Relaxed structures from a DFT study of the CsCl-type IrAl(110) / 7 atomic planes of Ta-terminated rock-salt TaN(111) / CsCl-type IrAl(110) junction

They can include metastable forms and reference structures, such as a clean host or a free molecule. Learned potentials proposed many of the starting structures, and made any amorphous part.

The stack (Al80Ir80N36Ta48), relaxed in r2SCAN under constraints:
244
Lattice="6.064 0 0 0 16.6742 0 0 0 43" pbc="T T F"
Al 1.516 0 6.5
Al 4.548 0 6.5
Ir 0 2.084 6.5
Ir 3.032 2.084 6.5
Al 1.516 4.169 6.5
Al 4.548 4.169 6.5
Ir 0 6.253 6.5
Ir 3.032 6.253 6.5
Al 1.516 8.337 6.5
Al 4.548 8.337 6.5
Ir 0 10.421 6.5
Ir 3.032 10.421 6.5
Al 1.516 12.506 6.5
Al 4.548 12.506 6.5
Ir 0 14.59 6.5
Ir 3.032 14.59 6.5
Ir 0 0 8.615
Ir 3.032 0 8.615
Al 1.516 2.084 8.615
Al 4.548 2.084 8.615
Ir 0 4.169 8.615
Ir 3.032 4.169 8.615
Al 1.516 6.253 8.615
Al 4.548 6.253 8.615
Ir 0 8.337 8.615
Ir 3.032 8.337 8.615
Al 1.516 10.421 8.615
Al 4.548 10.421 8.615
Ir 0 12.506 8.615
Ir 3.032 12.506 8.615
Al 1.516 14.59 8.615
Al 4.548 14.59 8.615
Ir 3.021 2.064 10.731
Ir 6.053 2.064 10.731
Al 1.486 4.162 10.678
Al 4.518 4.162 10.678
Ir 3.01 6.267 10.72
Ir 6.042 6.267 10.72
Al 1.514 8.347 10.718
Al 4.546 8.347 10.718
Ir 0.015 10.423 10.747
Ir 3.047 10.423 10.747
Al 1.54 12.503 10.72
Al 4.572 12.503 10.72
Ir 0.022 14.594 10.743
Ir 3.054 14.594 10.743
Al 1.525 16.672 10.726
Al 4.557 16.672 10.726
Ir 2.95 4.158 12.754
Ir 5.982 4.158 12.754
Al 1.448 6.253 12.837
Al 4.48 6.253 12.837
Ir 0.061 12.505 12.842
Ir 3.093 12.505 12.842
Ir 0.026 0.004 12.876
Ir 3.058 0.004 12.876
Al 1.483 2.081 12.884
Al 4.515 2.081 12.884
Ir 3.031 8.342 12.854
Ir 6.063 8.342 12.854
Al 1.558 10.423 12.901
Al 4.59 10.423 12.901
Al 1.576 14.589 12.865
Al 4.608 14.589 12.865
Al 1.363 4.198 14.819
Al 4.395 4.198 14.819
Ir 2.884 6.202 14.944
Ir 5.916 6.202 14.944
Al 1.611 0.013 15.037
Al 4.643 0.013 15.037
Ir 2.963 2.156 15.035
Ir 5.995 2.156 15.035
Al 1.541 8.317 14.989
Al 4.573 8.317 14.989
Al 1.643 12.508 15.028
Al 4.675 12.508 15.028
Ir 0.141 14.577 14.998
Ir 3.173 14.577 14.998
Ir 0.107 10.45 15.054
Ir 3.139 10.45 15.054
Ta 0.36 1.093 17.338
Ta 3.392 1.093 17.338
Ta 0.379 7.101 17.277
Ta 3.411 7.101 17.277
Ta 1.743 14.9 17.291
Ta 4.775 14.9 17.291
Ta 2.144 3.971 17.39
Ta 5.176 3.971 17.39
Ta 1.745 9.742 17.364
Ta 4.777 9.742 17.364
Ta 0.202 12.404 17.381
Ta 3.234 12.404 17.381
N 0.54 5.264 18.333
N 3.572 5.264 18.333
N 0.301 15.956 18.496
N 3.333 15.956 18.496
N 1.894 1.888 18.597
N 4.926 1.888 18.597
N 0.229 10.599 18.625
N 3.261 10.599 18.625
N 1.94 7.724 18.703
N 4.972 7.724 18.703
N 1.728 13.148 18.823
N 4.76 13.148 18.823
Ta 0.399 3.059 19.669
Ta 3.431 3.059 19.669
Ta 1.882 0.032 19.941
Ta 4.914 0.032 19.941
Ta 2.013 5.598 19.885
Ta 5.045 5.598 19.885
Ta 0.433 8.717 19.859
Ta 3.465 8.717 19.859
Ta 0.197 14.278 19.931
Ta 3.229 14.278 19.931
Ta 1.738 11.186 20.051
Ta 4.77 11.186 20.051
N 0.365 1.29 20.867
N 3.397 1.29 20.867
N 0.476 6.74 21.021
N 3.508 6.74 21.021
N 1.936 3.645 21.176
N 4.968 3.645 21.176
N 0.201 12.306 21.19
N 3.233 12.306 21.19
N 1.935 9.137 21.354
N 4.967 9.137 21.354
N 1.713 14.681 21.422
N 4.745 14.681 21.422
Ta 0.433 4.777 22.288
Ta 3.465 4.777 22.288
Ta 1.897 1.674 22.373
Ta 4.929 1.674 22.373
Ta 0.389 10.331 22.369
Ta 3.421 10.331 22.369
Ta 0.211 15.899 22.411
Ta 3.243 15.899 22.411
Ta 1.948 7.258 22.552
Ta 4.98 7.258 22.552
Ta 1.7 12.899 22.658
Ta 4.732 12.899 22.658
N 0.381 2.739 23.542
N 3.413 2.739 23.542
N 0.481 8.347 23.672
N 3.513 8.347 23.672
N 0.163 14.078 23.678
N 3.195 14.078 23.678
N 2.042 5.26 23.786
N 5.074 5.26 23.786
N 1.834 10.871 23.833
N 4.866 10.871 23.833
N 1.712 16.59 23.805
N 4.744 16.59 23.805
Ta 0.625 6.396 24.909
Ta 3.657 6.396 24.909
Ta 0.25 11.972 24.906
Ta 3.282 11.972 24.906
Ta 0.17 0.87 25.01
Ta 3.202 0.87 25.01
Ta 1.868 3.466 24.956
Ta 4.9 3.466 24.956
Ta 2.038 9.117 25.024
Ta 5.07 9.117 25.024
Ta 1.649 14.774 25.006
Ta 4.681 14.774 25.006
Ir 1.448 12.788 27.238
Ir 4.48 12.788 27.238
Ir 1.458 0.19 27.294
Ir 4.49 0.19 27.294
Al 2.831 2.328 27.321
Al 5.863 2.328 27.321
Ir 1.132 4.44 27.282
Ir 4.164 4.44 27.282
Ir 1.023 8.473 27.305
Ir 4.055 8.473 27.305
Al 2.813 10.647 27.285
Al 5.845 10.647 27.285
Al 2.552 6.463 27.378
Al 5.584 6.463 27.378
Al 2.979 14.839 27.367
Al 6.011 14.839 27.367
Al 2.859 0.222 29.436
Al 5.891 0.222 29.436
Ir 1.281 2.308 29.441
Ir 4.313 2.308 29.441
Al 2.71 4.395 29.417
Al 5.742 4.395 29.417
Al 2.68 8.543 29.446
Al 5.712 8.543 29.446
Ir 1.257 10.629 29.413
Ir 4.289 10.629 29.413
Al 2.85 12.717 29.396
Al 5.882 12.717 29.396
Ir 1.147 6.469 29.517
Ir 4.179 6.469 29.517
Ir 1.362 14.805 29.491
Ir 4.394 14.805 29.491
Ir 1.285 12.713 31.549
Ir 4.317 12.713 31.549
Ir 1.29 0.224 31.563
Ir 4.322 0.224 31.563
Al 2.783 2.304 31.58
Al 5.815 2.304 31.58
Ir 1.239 4.376 31.566
Ir 4.271 4.376 31.566
Al 2.734 6.469 31.604
Al 5.766 6.469 31.604
Ir 1.23 8.569 31.57
Ir 4.262 8.569 31.57
Al 2.775 10.643 31.571
Al 5.807 10.643 31.571
Al 2.815 14.803 31.596
Al 5.847 14.803 31.596
Al 2.776 0.218 33.683
Al 5.808 0.218 33.683
Ir 1.26 2.302 33.683
Ir 4.292 2.302 33.683
Al 2.776 4.386 33.683
Al 5.808 4.386 33.683
Ir 1.26 6.47 33.683
Ir 4.292 6.47 33.683
Al 2.776 8.555 33.683
Al 5.808 8.555 33.683
Ir 1.26 10.639 33.683
Ir 4.292 10.639 33.683
Al 2.776 12.723 33.683
Al 5.808 12.723 33.683
Ir 1.26 14.808 33.683
Ir 4.292 14.808 33.683
Ir 1.26 0.218 35.798
Ir 4.292 0.218 35.798
Al 2.776 2.302 35.798
Al 5.808 2.302 35.798
Ir 1.26 4.386 35.798
Ir 4.292 4.386 35.798
Al 2.776 6.47 35.798
Al 5.808 6.47 35.798
Ir 1.26 8.555 35.798
Ir 4.292 8.555 35.798
Al 2.776 10.639 35.798
Al 5.808 10.639 35.798
Ir 1.26 12.723 35.798
Ir 4.292 12.723 35.798
Al 2.776 14.808 35.798
Al 5.808 14.808 35.798

The stack (Al80Ir80N36Ta48), relaxed in r2SCAN under constraints:
244
Lattice="6.064 0 0 0 16.6742 0 0 0 43" pbc="T T F"
Al 1.516 0 6.5
Al 4.548 0 6.5
Ir 0 2.084 6.5
Ir 3.032 2.084 6.5
Al 1.516 4.169 6.5
Al 4.548 4.169 6.5
Ir 0 6.253 6.5
Ir 3.032 6.253 6.5
Al 1.516 8.337 6.5
Al 4.548 8.337 6.5
Ir 0 10.421 6.5
Ir 3.032 10.421 6.5
Al 1.516 12.506 6.5
Al 4.548 12.506 6.5
Ir 0 14.59 6.5
Ir 3.032 14.59 6.5
Ir 0 0 8.615
Ir 3.032 0 8.615
Al 1.516 2.084 8.615
Al 4.548 2.084 8.615
Ir 0 4.169 8.615
Ir 3.032 4.169 8.615
Al 1.516 6.253 8.615
Al 4.548 6.253 8.615
Ir 0 8.337 8.615
Ir 3.032 8.337 8.615
Al 1.516 10.421 8.615
Al 4.548 10.421 8.615
Ir 0 12.506 8.615
Ir 3.032 12.506 8.615
Al 1.516 14.59 8.615
Al 4.548 14.59 8.615
Ir 0.011 2.098 10.712
Ir 3.043 2.098 10.712
Al 1.516 4.183 10.715
Al 4.55 4.183 10.716
Ir 3.026 6.261 10.746
Ir 6.057 6.261 10.748
Al 1.505 8.338 10.726
Al 4.536 8.338 10.726
Al 1.51 12.501 10.731
Al 4.542 12.501 10.731
Ir 0.003 14.56 10.73
Ir 3.035 14.561 10.731
Al 1.529 16.662 10.665
Al 4.561 16.662 10.667
Ir 3.021 10.429 10.752
Ir 6.053 10.429 10.754
Ir 0.037 16.652 12.731
Ir 3.066 16.653 12.733
Al 1.554 2.092 12.816
Al 4.582 2.093 12.813
Ir 0.002 4.181 12.845
Ir 3.033 4.182 12.84
Al 1.498 6.256 12.906
Al 4.529 6.256 12.907
Ir 3.004 8.34 12.851
Ir 6.037 8.338 12.853
Al 1.487 10.421 12.882
Al 4.518 10.42 12.884
Ir 3.015 12.511 12.896
Ir 6.048 12.514 12.9
Al 1.522 14.58 12.888
Al 4.555 14.579 12.887
Al 4.613 0.027 14.742
Al 1.584 0.029 14.761
Ir 0.078 2.04 14.879
Ir 3.115 2.03 14.901
Al 1.532 4.125 14.996
Al 4.522 4.131 14.993
Al 1.456 8.325 15.047
Al 4.491 8.325 15.043
Ir 2.963 10.405 15.023
Ir 5.995 10.402 15.022
Ir 2.985 6.272 15.054
Ir 6.02 6.26 15.056
Al 1.462 12.511 15.068
Al 4.492 12.516 15.067
Ir 0.006 14.661 15.073
Ir 3.038 14.661 15.071
Ta 5.951 3.047 17.222
Ta 2.888 2.889 17.292
Ta 1.414 10.669 17.336
Ta 4.451 10.666 17.311
Ta 1.423 5.581 17.372
Ta 4.452 5.57 17.368
Ta 2.949 8.193 17.401
Ta 5.968 8.204 17.398
Ta 2.884 13.503 17.361
Ta 5.901 13.5 17.37
Ta 1.139 16.411 17.428
Ta 4.372 16.401 17.427
N 5.844 1.222 18.216
N 2.826 1.022 18.312
N 2.922 11.685 18.543
N 5.953 6.415 18.647
N 5.886 11.709 18.622
N 1.35 14.393 18.551
N 4.381 14.37 18.583
N 1.361 3.591 18.726
N 4.397 3.631 18.697
N 2.931 6.398 18.659
N 1.415 8.92 18.832
N 4.446 8.973 18.866
Ta 2.857 15.583 19.601
Ta 5.891 15.434 19.729
Ta 1.271 1.383 19.82
Ta 4.416 1.376 19.822
Ta 2.869 4.519 19.916
Ta 5.934 4.57 19.945
Ta 1.406 12.574 19.931
Ta 0.002 10.049 19.997
Ta 2.83 10.048 20
Ta 1.401 6.922 20.081
Ta 4.431 6.975 20.102
Ta 4.286 12.505 20.062
N 2.849 13.891 20.793
N 2.864 2.51 20.898
N 5.9 2.549 20.955
N 5.884 13.607 21.036
N 1.354 16.148 21.123
N 4.359 16.15 21.124
N 5.965 8.047 21.249
N 2.906 8.05 21.25
N 4.442 10.591 21.337
N 4.419 4.974 21.418
N 1.39 5.014 21.474
N 1.413 10.307 21.579
Ta 5.895 0.548 22.27
Ta 2.861 0.602 22.291
Ta 6.04 11.693 22.311
Ta 4.384 2.953 22.427
Ta 2.855 11.624 22.443
Ta 4.26 14.149 22.375
Ta 1.431 14.15 22.373
Ta 1.386 3.005 22.456
Ta 2.983 6.14 22.553
Ta 5.902 6.148 22.55
Ta 4.432 8.764 22.643
Ta 1.402 8.615 22.772
N 5.881 15.226 23.507
N 2.848 15.278 23.54
N 2.894 3.932 23.647
N 1.331 1.126 23.714
N 4.373 1.11 23.726
N 5.923 3.891 23.675
N 2.91 9.806 23.821
N 5.943 9.826 23.79
N 1.341 12.513 23.83
N 4.441 12.489 23.751
N 1.427 6.502 24.06
N 4.472 6.301 24.155
Ta 3.113 7.787 24.945
Ta 5.938 7.796 24.944
Ta 2.839 1.944 25.001
Ta 5.875 1.954 25.005
Ta 1.376 10.695 25.012
Ta 4.424 10.697 25.002
Ta 2.851 13.529 25.036
Ta 1.315 16.006 24.972
Ta 4.361 15.994 24.975
Ta 1.369 4.636 25.081
Ta 5.877 13.533 25.062
Ta 4.373 4.476 25.151
Ir 1.284 1.252 27.319
Ir 4.313 1.265 27.317
Ir 1.237 9.537 27.303
Ir 4.269 9.536 27.299
Al 2.808 11.686 27.304
Al 5.84 11.681 27.305
Ir 1.305 13.793 27.349
Al 2.811 15.873 27.325
Al 5.841 15.874 27.329
Al 2.741 3.4 27.376
Al 5.814 3.395 27.38
Ir 4.336 13.796 27.351
Ir 1.166 5.493 27.475
Ir 4.202 5.485 27.495
Al 2.695 7.496 27.616
Al 5.732 7.497 27.633
Al 2.774 1.268 29.467
Al 5.806 1.268 29.466
Ir 1.241 3.342 29.533
Ir 4.272 3.343 29.528
Al 2.752 9.619 29.486
Al 5.783 9.619 29.487
Ir 1.257 11.687 29.477
Ir 4.288 11.684 29.473
Al 2.784 13.777 29.49
Al 5.817 13.778 29.489
Ir 1.267 15.858 29.522
Ir 4.298 15.86 29.52
Al 2.723 5.432 29.558
Al 5.759 5.431 29.56
Ir 1.211 7.545 29.642
Ir 4.24 7.546 29.643
Ir 1.247 1.263 31.627
Ir 4.279 1.263 31.625
Ir 1.239 9.638 31.643
Ir 4.271 9.639 31.643
Al 2.762 11.698 31.642
Al 5.795 11.698 31.642
Ir 1.251 13.769 31.621
Ir 4.284 13.769 31.618
Al 2.767 15.86 31.647
Al 5.8 15.86 31.647
Al 2.757 3.341 31.658
Al 5.787 3.341 31.658
Ir 1.231 5.426 31.662
Ir 4.263 5.426 31.661
Al 2.746 7.536 31.709
Al 5.777 7.536 31.707
Al 2.757 1.272 33.759
Al 5.789 1.272 33.759
Ir 1.241 3.356 33.759
Ir 4.273 3.356 33.759
Al 2.757 5.44 33.759
Al 5.789 5.44 33.759
Ir 1.241 7.524 33.759
Ir 4.273 7.524 33.759
Al 2.757 9.609 33.759
Al 5.789 9.609 33.759
Ir 1.241 11.693 33.759
Ir 4.273 11.693 33.759
Al 2.757 13.777 33.759
Al 5.789 13.777 33.759
Ir 1.241 15.861 33.759
Ir 4.273 15.861 33.759
Ir 1.241 1.272 35.873
Ir 4.273 1.272 35.873
Al 2.757 3.356 35.873
Al 5.789 3.356 35.873
Ir 1.241 5.44 35.873
Ir 4.273 5.44 35.873
Al 2.757 7.524 35.873
Al 5.789 7.524 35.873
Ir 1.241 9.609 35.873
Ir 4.273 9.609 35.873
Al 2.757 11.693 35.873
Al 5.789 11.693 35.873
Ir 1.241 13.777 35.873
Ir 4.273 13.777 35.873
Al 2.757 15.861 35.873
Al 5.789 15.861 35.873

The stack (Al80Ir80N36Ta48), relaxed in r2SCAN under constraints:
244
Lattice="6.064 0 0 0 16.6742 0 0 0 43" pbc="T T F"
Al 1.516 0 6.5
Al 4.548 0 6.5
Ir 0 2.084 6.5
Ir 3.032 2.084 6.5
Al 1.516 4.169 6.5
Al 4.548 4.169 6.5
Ir 0 6.253 6.5
Ir 3.032 6.253 6.5
Al 1.516 8.337 6.5
Al 4.548 8.337 6.5
Ir 0 10.421 6.5
Ir 3.032 10.421 6.5
Al 1.516 12.506 6.5
Al 4.548 12.506 6.5
Ir 0 14.59 6.5
Ir 3.032 14.59 6.5
Ir 0 0 8.615
Ir 3.032 0 8.615
Al 1.516 2.084 8.615
Al 4.548 2.084 8.615
Ir 0 4.169 8.615
Ir 3.032 4.169 8.615
Al 1.516 6.253 8.615
Al 4.548 6.253 8.615
Ir 0 8.337 8.615
Ir 3.032 8.337 8.615
Al 1.516 10.421 8.615
Al 4.548 10.421 8.615
Ir 0 12.506 8.615
Ir 3.032 12.506 8.615
Al 1.516 14.59 8.615
Al 4.548 14.59 8.615
Ir 3.013 2.102 10.715
Ir 6.045 2.102 10.715
Al 1.515 4.184 10.719
Al 4.547 4.184 10.719
Al 1.537 8.334 10.73
Al 4.569 8.334 10.73
Ir 0.019 10.422 10.749
Ir 3.051 10.422 10.749
Al 1.525 12.497 10.725
Al 4.557 12.497 10.725
Ir 3.025 14.563 10.727
Ir 6.057 14.563 10.727
Al 1.491 16.667 10.667
Al 4.523 16.667 10.667
Ir 0.013 6.258 10.754
Ir 3.045 6.258 10.754
Ir 2.965 16.661 12.732
Ir 5.997 16.661 12.732
Al 1.456 2.092 12.825
Al 4.488 2.092 12.825
Ir 0 4.179 12.856
Ir 3.032 4.179 12.856
Al 1.554 6.257 12.918
Al 4.586 6.257 12.918
Ir 0.053 8.336 12.861
Ir 3.085 8.336 12.861
Al 1.567 10.414 12.878
Al 4.599 10.414 12.878
Ir 0.026 12.503 12.879
Ir 3.058 12.503 12.879
Al 1.498 14.579 12.872
Al 4.53 14.579 12.872
Al 1.389 0.028 14.763
Al 4.421 0.028 14.763
Ir 2.9 2.03 14.922
Ir 5.932 2.03 14.922
Al 1.537 4.141 15
Al 4.569 4.141 15
Ir 0.118 10.404 15.024
Ir 3.15 10.404 15.024
Al 1.6 12.507 15.042
Al 4.632 12.507 15.042
Ir 3.001 14.653 15.022
Ir 6.033 14.653 15.022
Ir 0.094 6.277 15.08
Ir 3.126 6.277 15.08
Al 1.628 8.332 15.065
Al 4.66 8.332 15.065
Ta 0.319 2.92 17.272
Ta 3.35 2.921 17.272
Ta 1.695 10.676 17.321
Ta 4.727 10.676 17.321
Ta 0.236 13.526 17.316
Ta 3.268 13.526 17.316
Ta 2.003 16.423 17.347
Ta 5.035 16.423 17.347
Ta 1.736 5.547 17.389
Ta 4.768 5.547 17.389
Ta 0.181 8.2 17.433
Ta 3.213 8.2 17.433
N 0.426 1.039 18.286
N 3.458 1.04 18.286
N 0.206 11.721 18.531
N 3.238 11.721 18.531
N 1.769 14.37 18.521
N 4.801 14.37 18.521
N 1.881 3.546 18.716
N 4.913 3.546 18.716
N 0.234 6.399 18.664
N 3.266 6.399 18.664
N 1.721 8.955 18.894
N 4.753 8.955 18.894
Ta 0.274 15.544 19.602
Ta 3.306 15.544 19.602
Ta 1.915 1.403 19.818
Ta 4.946 1.403 19.818
Ta 0.372 4.515 19.918
Ta 3.404 4.515 19.918
Ta 1.749 12.54 19.923
Ta 4.781 12.54 19.923
Ta 0.223 10.079 20.036
Ta 3.255 10.079 20.036
Ta 1.747 6.916 20.12
Ta 4.779 6.916 20.12
N 0.221 13.82 20.784
N 3.253 13.82 20.785
N 0.396 2.504 20.947
N 3.428 2.504 20.947
N 1.767 16.138 21.074
N 4.799 16.138 21.074
N 0.256 7.973 21.296
N 3.288 7.973 21.296
N 1.907 4.932 21.428
N 4.939 4.932 21.428
N 1.739 10.291 21.583
N 4.771 10.291 21.584
Ta 0.223 0.521 22.247
Ta 3.255 0.52 22.247
Ta 1.738 14.03 22.333
Ta 4.77 14.03 22.333
Ta 0.233 11.569 22.445
Ta 3.265 11.569 22.445
Ta 1.896 2.924 22.458
Ta 4.928 2.924 22.458
Ta 0.394 6.037 22.554
Ta 3.426 6.037 22.554
Ta 1.794 8.568 22.767
Ta 4.826 8.568 22.767
N 0.201 15.153 23.476
N 3.233 15.153 23.476
N 1.743 1.034 23.705
N 4.775 1.034 23.705
N 0.367 3.891 23.659
N 3.399 3.891 23.659
N 0.255 9.741 23.848
N 3.287 9.741 23.848
N 1.72 12.388 23.838
N 4.752 12.388 23.838
N 1.94 6.397 24.086
N 4.972 6.397 24.085
Ta 1.69 15.908 24.937
Ta 4.721 15.908 24.937
Ta 0.215 1.888 24.98
Ta 3.247 1.888 24.98
Ta 0.489 7.689 25.022
Ta 3.521 7.689 25.022
Ta 0.174 13.433 25.049
Ta 3.206 13.433 25.049
Ta 1.835 4.516 25.1
Ta 4.867 4.516 25.1
Ta 1.754 10.585 25.054
Ta 4.786 10.584 25.054
Ir 1.601 1.156 27.29
Ir 4.633 1.156 27.29
Ir 1.473 9.457 27.348
Ir 4.505 9.457 27.348
Al 0.076 11.603 27.329
Al 3.108 11.603 27.329
Ir 1.626 13.705 27.346
Ir 4.658 13.705 27.346
Al 0.103 15.776 27.305
Al 3.135 15.776 27.305
Al 0.01 3.292 27.37
Al 3.042 3.292 27.37
Ir 1.367 5.404 27.447
Ir 4.399 5.404 27.447
Al 2.889 7.405 27.603
Al 5.921 7.405 27.602
Al 0.027 1.178 29.451
Al 3.059 1.178 29.451
Ir 1.504 3.255 29.513
Ir 4.536 3.255 29.513
Al 2.958 5.343 29.544
Al 5.99 5.343 29.544
Al 3.001 9.529 29.497
Al 6.033 9.529 29.497
Ir 1.531 11.606 29.49
Ir 4.563 11.606 29.49
Al 0.041 13.695 29.492
Al 3.073 13.695 29.492
Ir 1.558 15.773 29.509
Ir 4.59 15.773 29.509
Ir 1.435 7.448 29.636
Ir 4.467 7.448 29.636
Ir 1.517 1.177 31.616
Ir 4.549 1.177 31.616
Al 3.019 3.251 31.649
Al 6.051 3.251 31.649
Ir 1.497 9.546 31.642
Ir 4.529 9.546 31.642
Al 3.029 11.611 31.644
Al 6.061 11.611 31.644
Ir 1.524 13.687 31.62
Ir 4.556 13.687 31.62
Al 0.01 15.775 31.64
Al 3.042 15.775 31.64
Ir 1.484 5.333 31.654
Ir 4.516 5.333 31.654
Al 2.994 7.442 31.701
Al 6.026 7.442 31.701
Al 3.02 1.182 33.754
Al 6.052 1.182 33.754
Ir 1.504 3.266 33.754
Ir 4.536 3.266 33.754
Al 3.02 5.35 33.754
Al 6.052 5.35 33.754
Ir 1.504 7.434 33.754
Ir 4.536 7.434 33.754
Al 3.02 9.519 33.754
Al 6.052 9.519 33.754
Ir 1.504 11.603 33.754
Ir 4.536 11.603 33.754
Al 3.02 13.687 33.754
Al 6.052 13.687 33.754
Ir 1.504 15.772 33.754
Ir 4.536 15.772 33.754
Ir 1.504 1.182 35.869
Ir 4.536 1.182 35.869
Al 3.02 3.266 35.869
Al 6.052 3.266 35.869
Ir 1.504 5.35 35.869
Ir 4.536 5.35 35.869
Al 3.02 7.434 35.869
Al 6.052 7.434 35.869
Ir 1.504 9.519 35.869
Ir 4.536 9.519 35.869
Al 3.02 11.603 35.869
Al 6.052 11.603 35.869
Ir 1.504 13.687 35.869
Ir 4.536 13.687 35.869
Al 3.02 15.772 35.869
Al 6.052 15.772 35.869
